Relaxed structures from a DFT study of N2O adsorbed on TiN(111), with a full layer of O in the places of the next N, and H on one O in three

They can include metastable forms and reference structures, such as a clean host or a free molecule. Learned potentials proposed many of the starting structures, and made any amorphous part.

A slab (H4N38O25Ti48), relaxed in r2SCAN+rVV10 with the first 48 atoms held:
115
Lattice="10.3475 0 0 -5.1737 8.9612 0 0 0 27" pbc="T T F"
O 1.725 0 5
O 6.898 0 5
O -0.862 1.494 5
O 4.311 1.494 5
O 1.725 2.987 5
O 6.898 2.987 5
O -0.862 4.481 5
O 4.311 4.481 5
O -3.449 5.974 5
O 1.725 5.974 5
O -0.862 7.468 5
O 4.311 7.468 5
Ti 3.449 0 5.95
Ti 8.623 0 5.95
Ti 0.862 1.494 5.95
Ti 6.036 1.494 5.95
Ti -1.725 2.987 5.95
Ti 3.449 2.987 5.95
Ti 0.862 4.481 5.95
Ti 6.036 4.481 5.95
Ti -1.725 5.974 5.95
Ti 3.449 5.974 5.95
Ti -4.311 7.468 5.95
Ti 0.862 7.468 5.95
N 0 0 7.17
N 5.174 0 7.17
N 2.587 1.494 7.17
N 7.761 1.494 7.17
N 0 2.987 7.17
N 5.174 2.987 7.17
N -2.587 4.481 7.17
N 2.587 4.481 7.17
N 0 5.974 7.17
N 5.174 5.974 7.17
N -2.587 7.468 7.17
N 2.587 7.468 7.17
Ti 1.725 0 8.389
Ti 6.898 0 8.389
Ti -0.862 1.494 8.389
Ti 4.311 1.494 8.389
Ti 1.725 2.987 8.389
Ti 6.898 2.987 8.389
Ti -0.862 4.481 8.389
Ti 4.311 4.481 8.389
Ti -3.449 5.974 8.389
Ti 1.725 5.974 8.389
Ti -0.862 7.468 8.389
Ti 4.311 7.468 8.389
N 0.861 1.497 9.616
N 6.034 1.498 9.616
N -1.72 2.987 9.616
N 3.454 2.988 9.616
N 0.86 4.477 9.614
N 6.034 4.477 9.614
N -1.726 5.978 9.616
N 3.447 5.978 9.616
N -4.307 7.468 9.615
N 0.867 7.469 9.616
N -1.726 8.957 9.613
N 3.447 8.958 9.614
Ti 5.173 0 10.839
Ti 2.587 1.493 10.837
Ti 7.76 1.492 10.839
Ti 2.587 4.479 10.839
Ti 7.76 4.479 10.838
Ti 0 5.973 10.838
Ti 5.173 5.975 10.839
Ti 5.173 8.959 10.837
Ti 0.001 2.989 10.857
Ti 5.175 2.989 10.858
Ti -2.586 7.47 10.857
Ti 2.588 7.47 10.858
N -0.86 1.502 12.066
N 4.316 1.502 12.07
N 1.713 2.989 12.068
N 6.886 2.987 12.07
N -0.856 4.47 12.07
N 4.318 4.469 12.071
N -3.444 5.982 12.068
N 1.729 5.982 12.069
N -0.875 7.467 12.069
N 4.298 7.468 12.071
N -3.442 8.95 12.067
N 1.731 8.95 12.071
Ti 0.9 1.428 13.237
Ti 0.781 7.47 13.25
Ti 3.489 0.07 13.257
Ti 8.667 0.071 13.259
Ti 6.078 1.423 13.251
Ti 3.366 2.985 13.252
Ti 8.542 2.988 13.253
Ti 0.903 4.552 13.26
Ti 6.076 4.553 13.257
Ti -1.684 5.905 13.253
Ti 3.49 5.904 13.251
Ti 5.957 7.469 13.25
O 0.003 0.002 14.281
O 2.579 1.488 14.281
O 7.76 1.49 14.273
O 2.584 4.477 14.273
O 7.758 4.477 14.271
O 0 5.972 14.271
O 5.172 5.972 14.273
O -0.003 8.959 14.273
O -0.002 2.984 14.372
O 5.172 2.985 14.385
O -2.586 7.46 14.374
O 2.585 7.465 14.384
H 0.026 2.928 15.334
H 5.177 2.984 15.347
H -2.606 7.488 15.338
H 2.572 7.454 15.347
N 1.304 0.731 16.932
N -3.306 8.721 16.935
O 0.713 1.749 16.964

A slab (H4N38O25Ti48), relaxed in r2SCAN+rVV10 with the first 48 atoms held:
115
Lattice="10.3475 0 0 -5.1737 8.9612 0 0 0 27" pbc="T T F"
O 1.725 0 5
O 6.898 0 5
O -0.862 1.494 5
O 4.311 1.494 5
O 1.725 2.987 5
O 6.898 2.987 5
O -0.862 4.481 5
O 4.311 4.481 5
O -3.449 5.974 5
O 1.725 5.974 5
O -0.862 7.468 5
O 4.311 7.468 5
Ti 3.449 0 5.95
Ti 8.623 0 5.95
Ti 0.862 1.494 5.95
Ti 6.036 1.494 5.95
Ti -1.725 2.987 5.95
Ti 3.449 2.987 5.95
Ti 0.862 4.481 5.95
Ti 6.036 4.481 5.95
Ti -1.725 5.974 5.95
Ti 3.449 5.974 5.95
Ti -4.311 7.468 5.95
Ti 0.862 7.468 5.95
N 0 0 7.17
N 5.174 0 7.17
N 2.587 1.494 7.17
N 7.761 1.494 7.17
N 0 2.987 7.17
N 5.174 2.987 7.17
N -2.587 4.481 7.17
N 2.587 4.481 7.17
N 0 5.974 7.17
N 5.174 5.974 7.17
N -2.587 7.468 7.17
N 2.587 7.468 7.17
Ti 1.725 0 8.389
Ti 6.898 0 8.389
Ti -0.862 1.494 8.389
Ti 4.311 1.494 8.389
Ti 1.725 2.987 8.389
Ti 6.898 2.987 8.389
Ti -0.862 4.481 8.389
Ti 4.311 4.481 8.389
Ti -3.449 5.974 8.389
Ti 1.725 5.974 8.389
Ti -0.862 7.468 8.389
Ti 4.311 7.468 8.389
N 0.86 1.497 9.616
N 6.034 1.497 9.616
N -1.72 2.988 9.616
N 3.453 2.988 9.616
N 0.86 4.477 9.614
N 6.034 4.477 9.613
N -1.726 5.978 9.615
N 3.447 5.978 9.616
N -4.307 7.469 9.615
N 0.866 7.468 9.616
N -1.726 8.958 9.614
N 3.447 8.958 9.614
Ti 5.174 -0.001 10.838
Ti 2.586 1.494 10.838
Ti 7.76 1.493 10.839
Ti -2.586 4.479 10.837
Ti 2.587 4.48 10.839
Ti -0.002 5.973 10.838
Ti 5.173 5.974 10.837
Ti 5.173 8.959 10.838
Ti 0.001 2.989 10.858
Ti 5.175 2.99 10.857
Ti -2.586 7.47 10.857
Ti 2.588 7.469 10.858
N -0.858 1.502 12.069
N 4.316 1.502 12.069
N 1.712 2.987 12.07
N 6.887 2.985 12.067
N -0.856 4.469 12.071
N 4.316 4.47 12.067
N -3.444 5.983 12.066
N 1.73 5.982 12.069
N -0.875 7.468 12.069
N 4.299 7.467 12.071
N -3.442 8.95 12.069
N 1.731 8.95 12.07
Ti 0.902 1.423 13.25
Ti 6.074 4.547 13.243
Ti 0.781 7.467 13.25
Ti 3.49 0.071 13.26
Ti 8.664 0.072 13.258
Ti 6.076 1.424 13.253
Ti 3.369 2.987 13.253
Ti 8.54 2.991 13.252
Ti 0.904 4.552 13.258
Ti -1.685 5.906 13.25
Ti 3.494 5.904 13.252
Ti 5.957 7.468 13.25
O 2.584 1.491 14.27
O 7.759 1.492 14.273
O 2.586 4.478 14.273
O 7.753 4.48 14.28
O -0.002 5.971 14.272
O 5.178 5.967 14.281
O -0.001 8.958 14.27
O 5.172 8.957 14.272
O -0.002 2.984 14.384
O 5.172 2.984 14.372
O -2.586 7.469 14.373
O 2.585 7.465 14.384
H 0.004 2.973 15.346
H 5.202 3.034 15.334
H -2.607 7.429 15.338
H 2.573 7.464 15.346
N 6.489 5.226 16.937
N -3.297 6.199 16.937
O 5.9 4.206 16.97

A slab (H4N38O25Ti48), relaxed in r2SCAN+rVV10 with the first 48 atoms held:
115
Lattice="10.3475 0 0 -5.1737 8.9612 0 0 0 27" pbc="T T F"
O 1.725 0 5
O 6.898 0 5
O -0.862 1.494 5
O 4.311 1.494 5
O 1.725 2.987 5
O 6.898 2.987 5
O -0.862 4.481 5
O 4.311 4.481 5
O -3.449 5.974 5
O 1.725 5.974 5
O -0.862 7.468 5
O 4.311 7.468 5
Ti 3.449 0 5.95
Ti 8.623 0 5.95
Ti 0.862 1.494 5.95
Ti 6.036 1.494 5.95
Ti -1.725 2.987 5.95
Ti 3.449 2.987 5.95
Ti 0.862 4.481 5.95
Ti 6.036 4.481 5.95
Ti -1.725 5.974 5.95
Ti 3.449 5.974 5.95
Ti -4.311 7.468 5.95
Ti 0.862 7.468 5.95
N 0 0 7.17
N 5.174 0 7.17
N 2.587 1.494 7.17
N 7.761 1.494 7.17
N 0 2.987 7.17
N 5.174 2.987 7.17
N -2.587 4.481 7.17
N 2.587 4.481 7.17
N 0 5.974 7.17
N 5.174 5.974 7.17
N -2.587 7.468 7.17
N 2.587 7.468 7.17
Ti 1.725 0 8.389
Ti 6.898 0 8.389
Ti -0.862 1.494 8.389
Ti 4.311 1.494 8.389
Ti 1.725 2.987 8.389
Ti 6.898 2.987 8.389
Ti -0.862 4.481 8.389
Ti 4.311 4.481 8.389
Ti -3.449 5.974 8.389
Ti 1.725 5.974 8.389
Ti -0.862 7.468 8.389
Ti 4.311 7.468 8.389
N 0.861 1.498 9.615
N 6.034 1.498 9.616
N -1.72 2.988 9.615
N 3.453 2.987 9.616
N 0.86 4.477 9.614
N 6.034 4.477 9.614
N -1.726 5.978 9.616
N 3.448 5.978 9.616
N -4.307 7.468 9.616
N 0.866 7.468 9.616
N -1.727 8.957 9.614
N 3.447 8.958 9.613
Ti 5.174 0 10.839
Ti 2.585 1.492 10.838
Ti 7.759 1.494 10.837
Ti 2.587 4.48 10.838
Ti 7.76 4.478 10.838
Ti -0.001 5.974 10.838
Ti 5.173 5.974 10.839
Ti -5.173 8.96 10.837
Ti 0.001 2.989 10.857
Ti 5.175 2.989 10.858
Ti -2.586 7.47 10.858
Ti 2.588 7.47 10.857
N -0.857 1.503 12.066
N 4.316 1.502 12.069
N 1.712 2.988 12.069
N 6.885 2.987 12.071
N -0.856 4.47 12.069
N 4.318 4.47 12.07
N -3.445 5.983 12.069
N 1.729 5.983 12.069
N -0.875 7.468 12.07
N 4.3 7.466 12.067
N -3.443 8.95 12.071
N 1.728 8.951 12.067
Ti 8.661 0.066 13.243
Ti 3.368 2.986 13.25
Ti -1.685 5.903 13.25
Ti 3.491 0.071 13.258
Ti 0.902 1.425 13.251
Ti 6.08 1.424 13.252
Ti 8.544 2.987 13.25
Ti 0.903 4.552 13.261
Ti 6.077 4.553 13.258
Ti 3.489 5.904 13.253
Ti 0.781 7.468 13.253
Ti 5.953 7.471 13.252
O 10.339 0 14.281
O 2.584 1.49 14.272
O 7.764 1.486 14.28
O 2.586 4.477 14.27
O 7.759 4.477 14.272
O -0.003 5.972 14.27
O 5.172 5.972 14.273
O -0.001 8.959 14.273
O 0 2.988 14.374
O 5.171 2.984 14.384
O -2.589 7.464 14.384
O 2.585 7.465 14.372
H -0.026 2.951 15.338
H 5.159 2.983 15.346
H -2.584 7.453 15.346
H 2.615 7.515 15.334
N 9.044 0.761 16.937
N -0.769 1.748 16.937
O 3.31 8.687 16.969

A slab (H4N38O25Ti48), relaxed in r2SCAN+rVV10 with the first 48 atoms held:
115
Lattice="10.3475 0 0 -5.1737 8.9612 0 0 0 27" pbc="T T F"
O 1.725 0 5
O 6.898 0 5
O -0.862 1.494 5
O 4.311 1.494 5
O 1.725 2.987 5
O 6.898 2.987 5
O -0.862 4.481 5
O 4.311 4.481 5
O -3.449 5.974 5
O 1.725 5.974 5
O -0.862 7.468 5
O 4.311 7.468 5
Ti 3.449 0 5.95
Ti 8.623 0 5.95
Ti 0.862 1.494 5.95
Ti 6.036 1.494 5.95
Ti -1.725 2.987 5.95
Ti 3.449 2.987 5.95
Ti 0.862 4.481 5.95
Ti 6.036 4.481 5.95
Ti -1.725 5.974 5.95
Ti 3.449 5.974 5.95
Ti -4.311 7.468 5.95
Ti 0.862 7.468 5.95
N 0 0 7.17
N 5.174 0 7.17
N 2.587 1.494 7.17
N 7.761 1.494 7.17
N 0 2.987 7.17
N 5.174 2.987 7.17
N -2.587 4.481 7.17
N 2.587 4.481 7.17
N 0 5.974 7.17
N 5.174 5.974 7.17
N -2.587 7.468 7.17
N 2.587 7.468 7.17
Ti 1.725 0 8.389
Ti 6.898 0 8.389
Ti -0.862 1.494 8.389
Ti 4.311 1.494 8.389
Ti 1.725 2.987 8.389
Ti 6.898 2.987 8.389
Ti -0.862 4.481 8.389
Ti 4.311 4.481 8.389
Ti -3.449 5.974 8.389
Ti 1.725 5.974 8.389
Ti -0.862 7.468 8.389
Ti 4.311 7.468 8.389
N 0.87 1.482 9.597
N 6.043 1.515 9.602
N -1.719 2.994 9.619
N 3.457 2.992 9.617
N 0.854 4.481 9.617
N 6.042 4.483 9.618
N -1.728 5.98 9.614
N 3.428 5.979 9.603
N -4.303 7.464 9.613
N 0.857 7.465 9.62
N -1.722 8.95 9.611
N 3.443 8.958 9.616
Ti 5.192 0.041 10.793
Ti 2.592 1.483 10.821
Ti 7.764 1.514 10.837
Ti 0.032 2.943 10.815
Ti 2.568 4.486 10.839
Ti 5.127 5.98 10.795
Ti -5.168 8.951 10.824
Ti 5.193 3.007 10.864
Ti -2.554 4.518 10.886
Ti -0.048 5.966 10.88
Ti -2.564 7.434 10.897
Ti 2.567 7.465 10.862
N -0.829 4.426 12.031
N 6.866 5.987 12.042
N -0.858 7.501 12.044
N -3.445 8.955 12.049
N -0.854 1.505 12.061
N 4.322 1.503 12.062
N 1.71 2.987 12.063
N 6.891 2.993 12.07
N 4.321 4.475 12.07
N 1.725 5.982 12.069
N 4.299 7.465 12.064
N 1.725 8.951 12.069
Ti 3.502 0.04 13.205
Ti 0.906 1.431 13.241
Ti 8.561 3.044 13.222
Ti 0.846 4.568 13.227
Ti 6.117 4.573 13.224
Ti 0.745 7.447 13.22
Ti 5.98 7.447 13.2
Ti 8.679 0.075 13.259
Ti 6.087 1.408 13.27
Ti 3.359 2.984 13.254
Ti 3.506 5.894 13.27
O 7.769 1.486 14.242
O 2.586 4.468 14.241
O 2.585 1.484 14.25
O 5.182 5.981 14.26
O -5.167 8.959 14.251
O -0.011 8.96 14.259
O -0.002 2.988 14.387
O 5.169 2.983 14.358
O 7.722 4.408 14.375
O 0.084 5.973 14.376
O 2.59 7.468 14.359
O -2.664 7.601 14.556
Ti -1.69 5.917 15.068
H 5.185 3.009 15.321
H 2.548 7.463 15.321
H -2.953 8.098 15.342
H 0.004 2.961 15.351
O -1.656 5.857 16.687
N 1.544 0.31 16.877
N 1.052 1.16 17.355

A slab (H4N38O25Ti48), relaxed in r2SCAN+rVV10 with the first 48 atoms held:
115
Lattice="10.3475 0 0 -5.1737 8.9612 0 0 0 27" pbc="T T F"
O 1.725 0 5
O 6.898 0 5
O -0.862 1.494 5
O 4.311 1.494 5
O 1.725 2.987 5
O 6.898 2.987 5
O -0.862 4.481 5
O 4.311 4.481 5
O -3.449 5.974 5
O 1.725 5.974 5
O -0.862 7.468 5
O 4.311 7.468 5
Ti 3.449 0 5.95
Ti 8.623 0 5.95
Ti 0.862 1.494 5.95
Ti 6.036 1.494 5.95
Ti -1.725 2.987 5.95
Ti 3.449 2.987 5.95
Ti 0.862 4.481 5.95
Ti 6.036 4.481 5.95
Ti -1.725 5.974 5.95
Ti 3.449 5.974 5.95
Ti -4.311 7.468 5.95
Ti 0.862 7.468 5.95
N 0 0 7.17
N 5.174 0 7.17
N 2.587 1.494 7.17
N 7.761 1.494 7.17
N 0 2.987 7.17
N 5.174 2.987 7.17
N -2.587 4.481 7.17
N 2.587 4.481 7.17
N 0 5.974 7.17
N 5.174 5.974 7.17
N -2.587 7.468 7.17
N 2.587 7.468 7.17
Ti 1.725 0 8.389
Ti 6.898 0 8.389
Ti -0.862 1.494 8.389
Ti 4.311 1.494 8.389
Ti 1.725 2.987 8.389
Ti 6.898 2.987 8.389
Ti -0.862 4.481 8.389
Ti 4.311 4.481 8.389
Ti -3.449 5.974 8.389
Ti 1.725 5.974 8.389
Ti -0.862 7.468 8.389
Ti 4.311 7.468 8.389
N 0.874 1.479 9.604
N 6.048 1.517 9.604
N -1.714 2.994 9.619
N 3.458 2.988 9.62
N 0.854 4.481 9.617
N 6.045 4.486 9.617
N -1.726 5.979 9.611
N 3.426 5.98 9.607
N -4.308 7.461 9.613
N 0.851 7.467 9.616
N -1.726 8.953 9.609
N 3.443 8.956 9.617
Ti 5.186 0.052 10.79
Ti 2.602 1.482 10.834
Ti 7.777 1.513 10.847
Ti 0.043 2.938 10.825
Ti 2.57 4.477 10.846
Ti 5.118 5.974 10.802
Ti 2.547 7.468 10.846
Ti 5.177 8.947 10.83
Ti 5.192 3.012 10.861
Ti -2.547 4.513 10.875
Ti -0.047 5.968 10.882
Ti -2.575 7.438 10.89
N -0.827 4.429 12.029
N 6.85 5.989 12.023
N -0.846 7.493 12.017
N -0.864 1.507 12.056
N 4.312 1.488 12.08
N 1.714 2.99 12.072
N 6.887 2.995 12.069
N 4.328 4.482 12.064
N 1.732 5.983 12.069
N 4.309 7.47 12.07
N 1.729 8.947 12.069
N -3.446 8.956 12.061
Ti 0.837 1.44 13.198
Ti 3.406 3.048 13.21
Ti 8.558 3.058 13.227
Ti 0.849 4.578 13.239
Ti 6.134 4.58 13.222
Ti 0.751 7.442 13.225
Ti -1.681 8.862 13.221
Ti 8.687 0.075 13.273
Ti 6.069 1.403 13.261
Ti 3.518 5.909 13.268
Ti -4.261 7.456 13.293
O 7.762 1.485 14.233
O 2.586 4.475 14.247
O 5.193 5.982 14.26
O -0.012 8.951 14.264
O 5.168 8.954 14.255
O 2.588 1.49 14.357
O -0.009 2.993 14.39
O 5.178 2.993 14.359
O 7.725 4.425 14.367
O 0.08 5.979 14.369
O 2.59 7.47 14.36
O -2.631 7.57 14.379
Ti -1.727 5.998 15.049
H 2.594 1.333 15.312
H 5.223 3.057 15.319
H 2.546 7.457 15.322
H -0.042 2.974 15.353
O -1.7 5.972 16.675
N 2.524 0.353 17.113
N -2.773 8.642 17.964

A slab (H4N38O25Ti48), relaxed in rev-vdW-DF2 with the first 48 atoms held:
115
Lattice="10.362 0 0 -5.181 8.9737 0 0 0 27.0378" pbc="T T F"
O 1.727 0 5.007
O 6.908 0 5.007
O -0.863 1.496 5.007
O 4.317 1.496 5.007
O 1.727 2.991 5.007
O 6.908 2.991 5.007
O -0.863 4.487 5.007
O 4.317 4.487 5.007
O -3.454 5.982 5.007
O 1.727 5.982 5.007
O -0.863 7.479 5.007
O 4.317 7.479 5.007
Ti 3.454 0 5.958
Ti 8.635 0 5.958
Ti 0.863 1.496 5.958
Ti 6.045 1.496 5.958
Ti -1.727 2.991 5.958
Ti 3.454 2.991 5.958
Ti 0.863 4.487 5.958
Ti 6.045 4.487 5.958
Ti -1.727 5.982 5.958
Ti 3.454 5.982 5.958
Ti -4.317 7.479 5.958
Ti 0.863 7.479 5.958
N 0 0 7.18
N 5.181 0 7.18
N 2.591 1.496 7.18
N 7.772 1.496 7.18
N 0 2.991 7.18
N 5.181 2.991 7.18
N -2.591 4.487 7.18
N 2.591 4.487 7.18
N 0 5.982 7.18
N 5.181 5.982 7.18
N -2.591 7.479 7.18
N 2.591 7.479 7.18
Ti 1.727 0 8.401
Ti 6.908 0 8.401
Ti -0.863 1.496 8.401
Ti 4.317 1.496 8.401
Ti 1.727 2.991 8.401
Ti 6.908 2.991 8.401
Ti -0.863 4.487 8.401
Ti 4.317 4.487 8.401
Ti -3.454 5.982 8.401
Ti 1.727 5.982 8.401
Ti -0.863 7.479 8.401
Ti 4.317 7.479 8.401
N 0.862 1.5 9.629
N 6.043 1.5 9.629
N -1.723 2.992 9.629
N 3.458 2.992 9.629
N 0.862 4.483 9.627
N 6.043 4.483 9.627
N -1.728 5.987 9.629
N 3.452 5.987 9.629
N -4.313 7.479 9.629
N 0.867 7.479 9.629
N -1.729 8.97 9.627
N 3.452 8.97 9.626
Ti 0 0 10.851
Ti 5.181 0 10.853
Ti 2.589 1.495 10.854
Ti 7.772 1.495 10.853
Ti 0.001 2.993 10.872
Ti 5.182 2.994 10.872
Ti -2.591 4.486 10.853
Ti 2.591 4.487 10.853
Ti -0.001 5.982 10.853
Ti 5.18 5.981 10.851
Ti -2.59 7.48 10.872
Ti 2.591 7.48 10.871
N -0.858 1.505 12.083
N 4.322 1.504 12.084
N 1.714 2.991 12.085
N 6.895 2.992 12.085
N -0.857 4.476 12.085
N 4.324 4.476 12.084
N -3.448 5.989 12.081
N 1.731 5.992 12.083
N -0.875 7.478 12.086
N 4.304 7.478 12.08
N -3.447 8.965 12.082
N 1.733 8.963 12.084
Ti 3.495 0.069 13.278
Ti 8.675 0.069 13.271
Ti 0.902 1.423 13.27
Ti 6.086 1.427 13.267
Ti 3.373 2.991 13.268
Ti 8.554 2.992 13.268
Ti 0.906 4.558 13.274
Ti 6.083 4.561 13.276
Ti -1.687 5.915 13.271
Ti 3.493 5.915 13.264
Ti 0.785 7.479 13.273
Ti 5.97 7.479 13.254
O 5.18 -0.001 14.297
O 2.588 1.492 14.299
O 7.771 1.492 14.297
O 2.59 4.485 14.297
O 7.768 4.485 14.299
O -0.001 5.978 14.297
O 5.178 5.985 14.304
O 5.178 8.965 14.305
O -0.002 2.989 14.409
O 5.179 2.988 14.409
O -2.592 7.475 14.399
O 2.591 7.475 14.4
H -0.005 2.994 15.382
H 5.177 2.973 15.381
H -2.648 7.467 15.373
H 2.644 7.471 15.373
N -4.097 7.426 17.013
N 5.133 7.454 17.036
O 3.946 7.483 17.09

A slab (H4N38O25Ti48), relaxed in vdW-DF2 with the first 48 atoms held:
115
Lattice="10.6041 0 0 -5.3021 9.1834 0 0 0 27.6696" pbc="T T F"
O 1.768 0 5.124
O 7.069 0 5.124
O -0.883 1.531 5.124
O 4.418 1.531 5.124
O 1.768 3.061 5.124
O 7.069 3.061 5.124
O -0.883 4.592 5.124
O 4.418 4.592 5.124
O -3.535 6.122 5.124
O 1.768 6.122 5.124
O -0.883 7.653 5.124
O 4.418 7.653 5.124
Ti 3.534 0 6.098
Ti 8.837 0 6.098
Ti 0.883 1.531 6.098
Ti 6.186 1.531 6.098
Ti -1.768 3.061 6.098
Ti 3.534 3.061 6.098
Ti 0.883 4.592 6.098
Ti 6.186 4.592 6.098
Ti -1.768 6.122 6.098
Ti 3.534 6.122 6.098
Ti -4.418 7.653 6.098
Ti 0.883 7.653 6.098
N 0 0 7.348
N 5.302 0 7.348
N 2.651 1.531 7.348
N 7.953 1.531 7.348
N 0 3.061 7.348
N 5.302 3.061 7.348
N -2.651 4.592 7.348
N 2.651 4.592 7.348
N 0 6.122 7.348
N 5.302 6.122 7.348
N -2.651 7.653 7.348
N 2.651 7.653 7.348
Ti 1.768 0 8.597
Ti 7.069 0 8.597
Ti -0.883 1.531 8.597
Ti 4.418 1.531 8.597
Ti 1.768 3.061 8.597
Ti 7.069 3.061 8.597
Ti -0.883 4.592 8.597
Ti 4.418 4.592 8.597
Ti -3.535 6.122 8.597
Ti 1.768 6.122 8.597
Ti -0.883 7.653 8.597
Ti 4.418 7.653 8.597
N 3.532 9.179 9.85
N 0.882 1.536 9.852
N 6.184 1.535 9.853
N -1.762 3.062 9.853
N 3.54 3.062 9.853
N 0.881 4.588 9.851
N 6.183 4.587 9.851
N -1.769 6.127 9.853
N 3.532 6.127 9.852
N -4.413 7.654 9.852
N 0.888 7.654 9.853
N -1.77 9.179 9.851
Ti 0 0 11.095
Ti 5.302 -0.001 11.098
Ti 2.649 1.53 11.099
Ti 7.954 1.53 11.097
Ti 0.002 3.064 11.132
Ti 5.304 3.064 11.132
Ti 2.652 4.591 11.097
Ti 7.952 4.591 11.099
Ti -0.001 6.122 11.098
Ti 5.301 6.121 11.095
Ti -2.65 7.656 11.132
Ti 2.652 7.656 11.132
N -0.879 1.538 12.365
N 4.422 1.537 12.366
N 1.756 3.061 12.367
N 7.058 3.062 12.367
N -0.878 4.582 12.367
N 4.425 4.582 12.367
N -3.53 6.127 12.363
N 1.771 6.129 12.365
N -0.894 7.653 12.368
N 4.407 7.653 12.362
N -3.528 9.176 12.364
N 1.772 9.174 12.366
Ti 3.583 0.08 13.591
Ti 8.883 0.081 13.584
Ti 0.928 1.446 13.582
Ti 6.234 1.451 13.579
Ti 3.441 3.061 13.58
Ti 8.743 3.063 13.58
Ti 0.933 4.673 13.587
Ti 6.23 4.678 13.59
Ti -1.719 6.044 13.583
Ti 3.581 6.044 13.578
Ti 0.793 7.654 13.586
Ti 6.099 7.654 13.564
O 5.301 -0.001 14.607
O 2.648 1.527 14.608
O 7.953 1.528 14.606
O 2.65 4.59 14.607
O 7.95 4.59 14.608
O 0 6.118 14.607
O 5.299 6.126 14.614
O 5.298 9.175 14.614
O -0.001 3.058 14.723
O 5.301 3.058 14.723
O -2.651 7.65 14.714
O 2.651 7.65 14.714
H 5.297 3.045 15.693
H -0.004 3.061 15.693
H -2.693 7.647 15.685
H 2.703 7.649 15.684
N -4.25 7.658 17.378
O 4.022 7.687 17.432
N 5.221 7.672 17.393

A slab (H4N38O25Ti48), relaxed in rev-vdW-DF2 with the first 48 atoms held:
115
Lattice="10.362 0 0 -5.181 8.9737 0 0 0 27.0378" pbc="T T F"
O 1.727 0 5.007
O 6.908 0 5.007
O -0.863 1.496 5.007
O 4.317 1.496 5.007
O 1.727 2.991 5.007
O 6.908 2.991 5.007
O -0.863 4.487 5.007
O 4.317 4.487 5.007
O -3.454 5.982 5.007
O 1.727 5.982 5.007
O -0.863 7.479 5.007
O 4.317 7.479 5.007
Ti 3.454 0 5.958
Ti 8.635 0 5.958
Ti 0.863 1.496 5.958
Ti 6.045 1.496 5.958
Ti -1.727 2.991 5.958
Ti 3.454 2.991 5.958
Ti 0.863 4.487 5.958
Ti 6.045 4.487 5.958
Ti -1.727 5.982 5.958
Ti 3.454 5.982 5.958
Ti -4.317 7.479 5.958
Ti 0.863 7.479 5.958
N 0 0 7.18
N 5.181 0 7.18
N 2.591 1.496 7.18
N 7.772 1.496 7.18
N 0 2.991 7.18
N 5.181 2.991 7.18
N -2.591 4.487 7.18
N 2.591 4.487 7.18
N 0 5.982 7.18
N 5.181 5.982 7.18
N -2.591 7.479 7.18
N 2.591 7.479 7.18
Ti 1.727 0 8.401
Ti 6.908 0 8.401
Ti -0.863 1.496 8.401
Ti 4.317 1.496 8.401
Ti 1.727 2.991 8.401
Ti 6.908 2.991 8.401
Ti -0.863 4.487 8.401
Ti 4.317 4.487 8.401
Ti -3.454 5.982 8.401
Ti 1.727 5.982 8.401
Ti -0.863 7.479 8.401
Ti 4.317 7.479 8.401
N 0.876 1.481 9.618
N 6.056 1.519 9.617
N -1.717 2.999 9.632
N 3.463 2.992 9.633
N 0.856 4.487 9.63
N 6.053 4.492 9.631
N -1.729 5.988 9.624
N 3.431 5.988 9.62
N -4.314 7.471 9.626
N 0.853 7.477 9.63
N -1.728 8.967 9.623
N 3.448 8.969 9.63
Ti 5.194 0.051 10.809
Ti 0.041 2.945 10.838
Ti 5.128 5.983 10.817
Ti 5.184 8.961 10.846
Ti 2.605 1.486 10.851
Ti 7.786 1.514 10.86
Ti 5.197 3.013 10.876
Ti -2.553 4.518 10.886
Ti 2.575 4.484 10.861
Ti -0.043 5.976 10.893
Ti -2.58 7.45 10.9
Ti 2.554 7.479 10.861
N -0.831 4.44 12.046
N 6.865 5.997 12.039
N -0.85 7.5 12.035
N -0.867 1.511 12.07
N 4.317 1.491 12.095
N 1.717 2.995 12.087
N 6.898 2.999 12.084
N 4.335 4.488 12.079
N 1.733 5.991 12.084
N 4.316 7.48 12.085
N -3.45 8.969 12.074
N 1.731 8.959 12.085
Ti 0.837 1.442 13.216
Ti 3.412 3.051 13.231
Ti 8.571 3.061 13.245
Ti 6.14 4.587 13.24
Ti 0.754 7.453 13.244
Ti -1.685 8.877 13.238
Ti 8.696 0.075 13.288
Ti 6.076 1.407 13.278
Ti 0.851 4.581 13.256
Ti 3.52 5.918 13.284
Ti -4.27 7.468 13.305
O 7.773 1.488 14.261
O 2.591 4.482 14.275
O 5.201 5.99 14.286
O -0.012 8.961 14.289
O 5.175 8.97 14.281
O 2.589 1.492 14.385
O -0.009 2.995 14.415
O 5.186 2.997 14.386
O 7.736 4.431 14.389
O 0.081 5.986 14.394
O 2.596 7.481 14.386
O -2.637 7.58 14.401
Ti -1.731 6.008 15.081
H 2.555 1.347 15.351
H -0.043 2.976 15.388
H 5.232 3.061 15.357
H 2.556 7.468 15.359
O -1.713 5.981 16.717
N 1.936 0.313 17.08
N -3.691 8.544 17.757
